Relaxed structures from a DFT study of Ni3Si (Pm-3m)

They can include metastable forms and reference structures, such as a clean host or a free molecule. Learned potentials proposed many of the starting structures, and made any amorphous part.

A crystal (Ni3Si), relaxed in rev-vdW-DF2:
{"group": "Pm-3m", "cell": {"a": 3.492}, "sites": [["Ni", "3c", 0, 0.5, 0.5], ["Si", "1a", 0, 0, 0]]}
